Relaxed structures: amorphous Zr46La21Si17Ba16 oxide

A learned potential made each cell by melting and quenching, and DFT then relaxed it at 0 K.

A cell of the glass, with its volume free (Ba6La8O64Si6Zr17), relaxed in r2SCAN+rVV10:
101
Lattice="11.5657 0 0 0 11.5657 0 0 0 11.5657" pbc="T T T"
O 7.279 7.282 0.332
Zr 11.421 9.443 0.339
O 9.707 3.093 0.42
Si 8.845 7.008 0.701
Zr 2.418 7.204 0.662
La 3.9 10.45 0.726
O 9.611 8.454 0.906
Zr 7.805 2.374 0.957
O 5.698 2.479 1.031
Zr 0.856 0.995 1.127
Ba 5.742 5.317 1.185
La 11.134 4.655 1.39
O 2.739 0.693 1.677
O 1.719 5.419 1.705
O 0.757 7.984 1.745
O 9.089 6.029 1.987
Ba 7.503 9.868 1.973
O 0.277 10.573 2.113
O 8.306 0.834 2.201
O 3.629 7.013 2.244
O 0.306 2.541 2.362
O 5.29 11.063 2.387
O 7.646 3.611 2.634
La 4.671 1.498 2.957
O 2.865 9.611 3.19
Zr 2.404 5.999 3.539
Zr 0.852 9.173 3.482
O 6.724 6.079 3.59
Si 8.35 0.949 3.821
O 10.53 4.585 3.808
Zr 8.503 4.837 3.829
O 9.657 1.856 4.29
Zr 0.018 2.857 4.341
O 1.186 7.255 4.348
O 6.871 1.372 4.405
O 7.382 8.685 4.435
O 8.623 11.022 4.405
O 1.653 4.227 4.681
Si 7.133 7.116 4.723
Si 3.298 9.983 4.707
O 10.84 9.447 4.755
O 0.905 1.14 4.988
O 4.38 2.928 5.047
O 3.866 11.494 5.015
O 3.683 5.834 5.128
O 8.698 6.683 5.133
O 4.267 8.89 5.429
O 1.821 10.002 5.451
Zr 9.253 8.739 5.63
O 7.994 4.1 5.779
La 10.404 0.149 5.931
Ba 6.381 10.54 6.032
Zr 3.17 3.93 6.144
O 6.276 7.01 6.091
Ba 11.563 5.907 6.302
Zr 2.224 0.445 6.427
La 6.257 2.401 6.404
O 11.046 3.193 6.421
Zr 4.223 7.169 6.526
O 8.566 1.353 6.9
O 8.834 10.085 6.967
O 2.603 2.26 7.201
O 10.148 7.792 7.175
Zr 9.224 3.179 7.251
O 4.51 4.816 7.412
O 0.585 0.187 7.636
O 2.662 7.093 7.688
La 6.988 5.629 7.89
O 3.298 10.905 7.873
O 5.539 0.766 8.017
O 7.236 3.354 8.338
O 9.312 5.175 8.389
O 1.806 4.581 8.521
O 5.166 7.04 8.519
Ba 1.343 9.182 8.534
O 5.511 9.773 8.792
Si 4.64 11.163 8.78
O 0.117 6.621 8.912
La 0.828 2.259 9.08
O 9.956 2.494 9.085
Zr 9.758 7.409 9.12
O 7.745 7.618 9.168
Zr 3.71 5.801 9.309
Ba 9.086 11.472 9.46
Si 0.861 5.391 9.593
O 10.585 9.017 9.958
O 4.25 0.193 10.239
La 5.634 2.323 10.162
Zr 9.234 4.066 10.246
Zr 6.007 8.239 10.2
O 4.679 4.472 10.274
O 11.461 4.373 10.369
O 1.98 6.018 10.598
O 7.548 1.222 10.886
O 9.602 6.192 11.013
O 4.245 7.274 10.959
O 1.418 2.032 11.145
O 7.444 4.057 11.079
O 1.828 9.023 11.255
O 11.298 11.368 11.294
O 5.935 9.659 11.496

A cell of the glass, with its volume free (Ba6La8O64Si6Zr17), relaxed in r2SCAN+rVV10:
101
Lattice="11.5318 0 0 0 11.5318 0 0 0 11.5318" pbc="T T T"
La 6.473 9.118 0.042
O 0.47 1.612 0.263
Zr 4.34 3.594 0.391
O 7.893 7.169 0.394
Zr 9.651 10.257 0.511
O 3.731 1.617 0.567
O 8.542 4.688 0.607
O 1.901 8.136 0.612
Zr 9.79 6.403 0.78
O 2.469 4.247 0.944
O 5.259 5.43 0.944
O 10.564 8.397 1.025
Ba 8.203 2.125 1.334
O 11.528 5.045 1.538
O 7.91 10.188 1.546
O 5.081 10.642 1.464
O 5.656 2.817 1.745
La 3.867 7.299 1.984
O 1.88 11.013 1.971
Zr 4.812 0.979 2.137
Si 1.381 4.468 2.147
O 10.829 10.89 2.078
Zr 0.491 1.113 2.201
Zr 0.654 9.107 2.184
O 5.998 8.188 2.334
La 6.993 5.734 2.668
O 9.279 6.435 2.844
O 1.331 3.05 2.989
O 10.26 1.91 3.055
O 2.174 5.572 3.074
O 6.607 0.527 3.175
Zr 6.52 9.979 3.225
O 0.184 7.343 3.32
O 2.597 8.736 3.265
O 7.842 3.648 3.611
O 3.743 1.066 3.882
Si 10.492 6.451 3.901
Zr 2.643 10.701 3.965
O 0.545 9.815 4.12
O 1.22 0.756 4.241
O 4.377 6.287 4.15
O 10.871 4.913 4.356
Si 3.079 5.337 4.415
Zr 9.507 3.219 4.451
O 3.649 3.835 4.509
O 7.993 9.448 4.524
O 4.835 10.125 4.538
Ba 9.978 11.163 4.719
O 7.234 6.493 4.831
Zr 2.265 2.36 4.916
Ba 6.155 1.999 5.228
O 10.142 7.174 5.345
La 1.274 8.12 5.469
O 8.844 1.749 5.562
O 2.168 5.764 5.689
Zr 8.16 7.922 5.864
O 2.543 10.084 5.892
O 0.72 2.825 6.163
La 5.403 6.261 6.318
O 9.071 4.313 6.444
Zr 4.443 9.532 6.483
O 6.213 8.495 6.57
La 11.324 5.076 6.744
O 3.319 2.331 6.818
O 3.529 7.763 6.954
O 6.471 4.056 7.066
O 7.163 11.275 7.299
Si 7.891 4.828 7.454
O 7.625 6.423 7.487
O 9.258 8.782 7.451
O 0.633 7.133 7.609
O 4.556 10.833 8.009
Ba 8.71 2.019 8.08
Zr 1.587 2.355 8.083
O 4.205 5.257 8.081
O 1.464 4.611 8.224
Zr 2.495 6.402 8.258
Si 5.957 0.009 8.395
O 5.829 1.61 8.434
Zr 4.603 3.284 8.442
O 9.995 11.33 8.513
Zr 8.445 10.163 8.573
O 1.429 0.56 8.945
O 11.187 2.496 8.957
O 8.33 4.389 8.954
O 2.115 8.482 9.447
O 3.006 2.861 9.517
La 11.153 8.372 9.486
O 6.584 10.792 9.709
Zr 11.212 0.694 10.071
O 5.495 3.709 10.252
O 2.627 6.204 10.324
O 8.824 9.27 10.344
O 10.602 6.421 10.474
La 7.05 5.462 10.575
Ba 0.581 4.269 10.66
Si 2.724 7.776 10.771
O 11.53 10.333 10.817
Ba 2.887 11.069 10.836
O 9.404 0.551 11.142
O 4.268 8.206 11.108

A cell of the glass, with its volume free (Ba6La8O66Si7Zr17), relaxed in r2SCAN+rVV10:
104
Lattice="11.5376 0 0 0 11.5376 0 0 0 11.5376" pbc="T T T"
O 6.532 2.664 0.198
Zr 5.67 4.589 0.226
Zr 8.684 5.99 0.188
Ba 4.598 9.948 0.487
O 1.911 10.68 0.647
O 7.171 9.347 0.694
O 0.47 8.348 0.828
O 8.364 0.355 0.919
O 6.866 5.999 1.065
O 3.946 6.419 1.221
O 0.912 3.876 1.346
O 9.316 7.129 1.626
Si 7.641 10.594 1.631
La 0.32 6.144 1.741
Ba 10.616 1.849 1.784
O 9.277 4.483 1.814
O 4.914 3.93 2.097
Zr 1.216 9.665 2.343
O 11.229 10.937 2.362
O 6.277 11.13 2.393
O 5.128 8.702 2.615
O 8.618 9.86 2.681
Ba 6.848 2.167 2.768
La 7.522 7.648 2.966
O 1.943 7.692 2.969
Zr 3.984 7.081 3.215
O 2.973 10.684 3.161
O 2.976 2.72 3.434
Si 9.413 4.742 3.442
Si 4.083 3.944 3.499
O 10.807 5.57 3.721
O 3.137 5.233 3.845
O 9.081 0.742 3.871
Zr 4.946 10.294 3.932
O 5.7 6.33 3.966
Zr 10.077 10.427 3.998
O 9.611 3.254 4.102
O 4.98 0.858 4.231
O 8.134 5.465 4.17
O 0.243 9.305 4.215
Zr 2.914 0.95 4.336
O 5.201 3.71 4.703
O 0.838 0.879 4.779
Ba 0.836 3.954 4.933
O 3.766 8.319 4.921
O 8.946 9.025 5.073
O 6.217 9.541 5.293
Zr 8.997 1.777 5.561
Zr 6.487 5.266 5.595
La 1.492 7.907 5.56
O 3.771 10.778 5.82
O 7.594 3.139 6.11
O 10.345 11.354 6.072
Si 0.047 0.89 6.186
O 2.984 1.753 6.151
O 7.602 0.387 6.333
O 10.807 2.307 6.418
La 5.527 1.857 6.469
O 5.634 6.871 6.513
Zr 7.955 9.911 6.52
O 0.976 5.921 6.607
Zr 4.814 8.753 6.68
O 7.895 5.665 7.271
O 5.627 4.278 7.442
O 1.476 9.61 7.356
Zr 2.847 11.52 7.482
O 0.843 0.709 7.587
O 3.346 7.464 7.758
O 6.598 9.027 7.894
O 9.276 9.336 7.959
Ba 3.034 4.865 8.057
Ba 10.338 6.313 8.101
O 4.177 1.231 8.279
Zr 7.612 3.835 8.284
O 4.074 9.921 8.266
O 9.628 3.736 8.476
La 11.083 10.456 8.721
La 6.35 6.688 8.763
O 6.851 2.11 8.99
Zr 2.523 8.789 8.974
O 9.348 0.687 9.267
Zr 10.692 2.327 9.46
O 0.926 3.379 9.636
O 0.585 8.287 9.602
O 2.237 10.975 9.648
La 7.957 9.572 10.024
O 7.199 4.737 10.121
O 8.117 7.271 10.171
La 4.77 1.512 10.353
O 4.735 6.039 10.357
O 0.149 0.693 10.63
O 6.47 11.469 10.594
Zr 7.933 1.418 10.672
O 10.155 9.367 10.74
O 4.007 3.662 10.837
O 3.276 8.142 10.789
O 2.134 5.707 10.949
Si 1.643 0.193 10.998
O 9.585 2.678 11.031
O 10.687 6.577 10.957
Si 11.194 8.154 10.97
Si 3.467 6.594 11.234
Zr 2.001 3.601 11.286
O 2.526 1.524 11.366

A cell of the glass, with its volume free (Ba6La8O64Si6Zr17), relaxed in r2SCAN+rVV10:
101
Lattice="11.4524 0 0 0 11.4524 0 0 0 11.4524" pbc="T T T"
Zr 8.505 3.494 0
O 10.364 4.579 0.046
Ba 5.027 1.1 0.084
O 10.692 7.51 0.203
Zr 2.728 3.799 0.31
Zr 5.475 8.873 0.495
Zr 11.411 2.338 0.581
O 7.5 8.047 0.573
O 7.499 4.968 0.701
Ba 1.608 10.064 0.679
Zr 0.22 5.868 0.934
O 2.817 1.991 1.137
O 3.535 5.603 1.127
Zr 9.31 8.848 1.085
O 4.125 10.352 1.234
O 9.499 2.412 1.454
O 8.697 10.877 1.505
O 0.951 3.902 1.613
O 1.736 7.339 1.811
O 6.701 1.107 2.088
O 4.392 7.88 2.21
O 10.984 9.877 2.194
Si 3.21 6.748 2.255
O 0.213 1.289 2.447
O 6.391 9.895 2.475
Si 7.406 11.185 2.51
O 10.884 5.876 2.759
Ba 7.271 6.416 2.858
O 9.191 8.047 2.868
Zr 4.33 10.131 3.242
Zr 10.318 0.051 3.272
La 2.414 2.011 3.455
La 10.435 3.717 3.452
O 4.095 3.568 3.697
La 11.258 8.018 3.698
O 4.328 0.508 3.831
O 3.067 6.091 3.766
O 2.287 9.907 3.788
O 8.253 11.403 3.92
Ba 6.316 2.251 4.434
O 8.39 4.253 4.489
Si 4.119 4.979 4.477
O 5.605 5.575 4.488
O 0.912 3.509 4.668
O 10.247 1.536 4.877
O 11.111 10.359 4.889
O 4.891 9.234 5.046
Zr 1.593 10.497 5.538
O 1.596 1.017 5.563
O 10.767 7.098 5.762
O 8.374 8.915 5.906
O 3.651 4.857 6.037
Si 8.591 4.329 6.106
Zr 0.192 2.425 6.213
Si 5.032 10.102 6.366
La 9.082 10.988 6.443
O 10.126 3.962 6.542
Ba 1.537 6.276 6.513
O 3.797 11.23 6.645
O 8.179 5.798 6.688
O 6.393 10.878 6.714
O 7.652 3.132 6.759
Ba 5.656 6.722 6.773
O 2.02 9.032 6.871
Zr 9.281 7.599 6.973
O 11.068 1.048 7.743
O 1.092 3.694 7.661
O 4.839 9.071 7.659
O 5.169 2.023 7.789
O 10.338 9.216 7.847
Si 4.105 0.8 7.962
O 2.717 1.536 8.336
La 3.451 3.898 8.269
Zr 6.859 3.164 8.623
O 5.861 4.792 8.606
O 3.431 6.374 8.6
O 7.408 8.17 8.57
O 8.107 11.218 8.613
Zr 2.919 9.426 8.706
Zr 6.566 9.977 8.772
O 10.138 6.722 8.875
La 10.803 4.401 9.105
O 4.536 11.178 9.094
Zr 0.857 1.168 9.289
O 1.619 10.752 9.298
O 8.386 4.319 9.478
O 1.531 8.067 9.636
Zr 10.97 8.41 9.557
O 10.135 2.342 10.226
La 7.318 6.389 10.181
O 7.22 2.173 10.442
O 1.269 2.904 10.425
O 4.136 3.53 10.448
Zr 3.231 6.822 10.464
O 3.722 8.876 10.542
La 8.954 0.323 10.638
O 9.931 9.713 10.674
O 1.619 5.505 10.804
O 6.469 10.24 10.769
O 5.255 7.037 10.965
O 0.172 0.526 11.137

A cell of the glass, with its volume free (Ba6La8O64Si6Zr17), relaxed in r2SCAN+rVV10:
101
Lattice="11.4332 0 0 0 11.4332 0 0 0 11.4332" pbc="T T T"
O 1.325 6.991 0.215
La 5.641 2.747 0.265
O 7.311 0.218 0.367
O 3.677 0.618 0.494
O 9.789 7.85 0.724
O 10.568 2.486 0.815
Zr 6.416 9.873 0.949
Zr 9.186 0.96 0.962
O 1.802 9.749 0.963
O 3.402 3.274 1.203
O 7.051 7.909 1.194
Ba 11.172 5.637 1.546
Ba 3.617 7.477 1.539
O 6.371 4.483 1.567
O 10.451 10.95 1.612
O 1.548 1.021 2.128
O 5.508 1.779 2.447
O 5.032 10.531 2.446
Zr 3.688 0.609 2.474
Zr 0.747 10.604 2.534
O 8.243 1.561 2.71
Si 3.109 3.747 2.712
O 7.55 10.042 2.678
O 1.553 4.232 2.892
La 8.818 8.217 2.951
O 4.059 4.97 3.192
Si 6.785 1.775 3.439
Zr 6.182 4.955 3.409
O 11.297 8.929 3.529
O 7.871 6.056 3.609
O 3.214 2.402 3.714
O 2.626 10.586 3.746
O 4.786 8.327 3.886
La 0.594 2.395 3.99
O 1.998 7.438 4.044
O 6.929 3.228 4.227
O 10.856 6.432 4.157
Zr 6.114 9.892 4.243
O 11.382 0.174 4.324
Si 0.427 7.677 4.435
O 6.467 0.604 4.547
O 7.655 8.896 5.062
Zr 3.3 8.962 5.059
La 9.088 5.115 5.294
O 5.374 5.629 5.405
O 10.27 3.11 5.58
Ba 8.783 0.772 5.655
Ba 2.834 5.312 5.667
O 4.786 10.123 5.804
O 0.43 8.236 5.973
Zr 0.119 10.502 6.008
Ba 3.523 0.981 6.069
O 1.571 2.962 6.053
O 9.69 9.951 6.235
O 2.092 10.185 6.494
Si 6.098 5.904 6.811
O 9.496 6.791 6.788
O 3.136 7.74 6.781
O 7.316 4.825 6.927
O 11.378 0.88 7.012
O 6.681 7.395 7.039
Zr 8.374 8.604 7.037
Zr 0.004 3.114 7.3
O 5.07 2.113 7.615
O 0.598 5.003 7.798
Zr 1.585 8.571 7.806
O 7.404 10.097 7.998
O 5 5.669 8.066
O 8.89 0.978 8.296
La 7.355 2.949 8.315
O 9.66 4.052 8.33
O 0.072 9.942 8.266
Zr 10.213 6.155 8.532
Ba 5.14 8.85 8.549
Zr 10.962 0.321 9.003
Si 4.61 1.446 9.03
O 0.426 7.294 8.979
O 3.873 11.416 8.978
O 9.184 7.922 9.105
O 11.43 2.319 9.295
O 2.522 8.871 9.546
O 6.124 1.169 9.677
Si 5.484 5.587 9.679
Zr 7.786 11.262 9.671
O 3.731 2.475 9.931
O 6.23 4.169 9.875
La 2.017 5.714 9.903
O 6.553 6.769 9.886
O 1.131 0.008 10.322
Zr 10.073 3.559 10.443
O 9.478 5.566 10.497
O 7.393 9.404 10.541
O 9.684 11.156 10.502
O 4.201 5.832 10.618
O 8.465 2.385 10.699
Zr 3.03 10.488 10.757
O 0.6 4.283 10.921
Zr 8.145 7.498 10.89
La 0.032 8.874 10.892
O 4.647 9.421 11.334
La 1.668 2.163 11.361

A cell of the glass, with its volume free (Ba6La6O63Si7Zr17), relaxed in r2SCAN+rVV10:
99
Lattice="11.5016 0 0 0 11.5016 0 0 0 11.5016" pbc="T T T"
Zr 0.393 6.054 0.345
Zr 2.62 3.368 0.548
O 1.35 9.761 0.527
Si 9.274 8.851 0.627
O 5.468 8.947 0.685
Zr 1.21 0.291 0.833
O 4.673 6.401 0.839
O 6.804 11.251 0.925
Zr 6.701 7.352 1.008
La 3.182 8.27 1.032
Si 9.521 0.528 1.093
O 9.719 10.387 1.101
O 10.925 1.336 1.192
O 7.658 3.439 1.181
Zr 6.917 1.718 1.604
O 1.634 4.841 1.582
O 4.328 3.818 1.725
O 8.694 7.943 1.855
O 6.683 5.654 2.095
O 3.273 10.518 2.137
O 2.244 2.059 2.217
O 0.07 6.659 2.327
O 8.704 0.962 2.444
Ba 9.15 5.068 2.531
O 5.229 1.393 2.575
Zr 4.728 5.638 2.847
La 5.673 10.33 2.792
O 0.804 11.295 2.908
O 3 6.953 2.999
O 5.656 7.828 2.984
Si 2.261 10.741 3.396
Zr 3.778 2.418 3.488
Zr 1.357 5.474 3.502
Ba 10.776 8.929 3.456
O 3.104 4.339 4.003
O 1.871 9.307 4.063
Ba 10.797 1.657 4.196
O 5.707 4.144 4.15
O 3.008 0.366 4.319
O 11.454 4.362 4.363
O 7.462 9.41 4.4
O 6.309 0.348 4.672
O 7.532 6.03 4.826
Zr 6.461 7.741 4.839
O 4.51 9.608 4.846
Zr 3.143 7.951 4.926
O 8.312 3.53 4.952
O 4.679 6.54 5.015
Si 7 4.488 5.064
O 9.845 10.662 5.225
O 1.795 6.429 5.337
O 4.229 2.14 5.617
Zr 7.879 11.079 5.642
Zr 4.549 0.087 5.731
O 10.579 7.717 6.019
La 3.953 4.556 6.303
O 8.674 1.246 6.525
La 11.484 5.497 6.647
O 6.555 4.245 6.659
O 5.998 8.108 6.807
O 0.693 10.413 6.758
O 2.796 8.671 6.857
Zr 10.405 9.431 6.86
O 6.092 10.755 7.023
Zr 8.26 3.061 7.115
O 8.274 9.547 7.156
O 3.208 11.237 7.288
Si 2.099 10.053 7.418
O 9.816 4.068 7.642
O 1.97 4.184 7.555
Si 6.716 9.341 7.581
O 3.823 6.053 8.368
O 0.36 6.032 8.848
O 10.489 9.05 8.821
La 4.079 8.202 8.87
O 1.969 9.645 9
O 6.45 8.878 9.087
O 7.926 2.666 9.184
Zr 2.179 5.211 9.27
Ba 3.975 1.168 9.382
Ba 9.12 6.829 9.435
O 7.065 0.128 9.46
Ba 10.584 2.972 10.142
Si 7.48 1.478 10.186
Zr 0.355 9.552 10.245
O 4.434 10.283 10.176
O 3.719 3.879 10.371
O 0.068 11.44 10.55
Zr 6.319 10.179 10.748
O 1.145 4.237 10.796
O 7.056 6.328 10.839
O 1.995 7.04 10.801
O 6.177 1.972 11.053
O 8.029 8.892 11.12
O 2.286 1.516 11.175
O 8.741 1.178 11.267
La 5.889 4.461 11.34
O 10.169 5.254 11.463
O 10.605 8.166 11.457
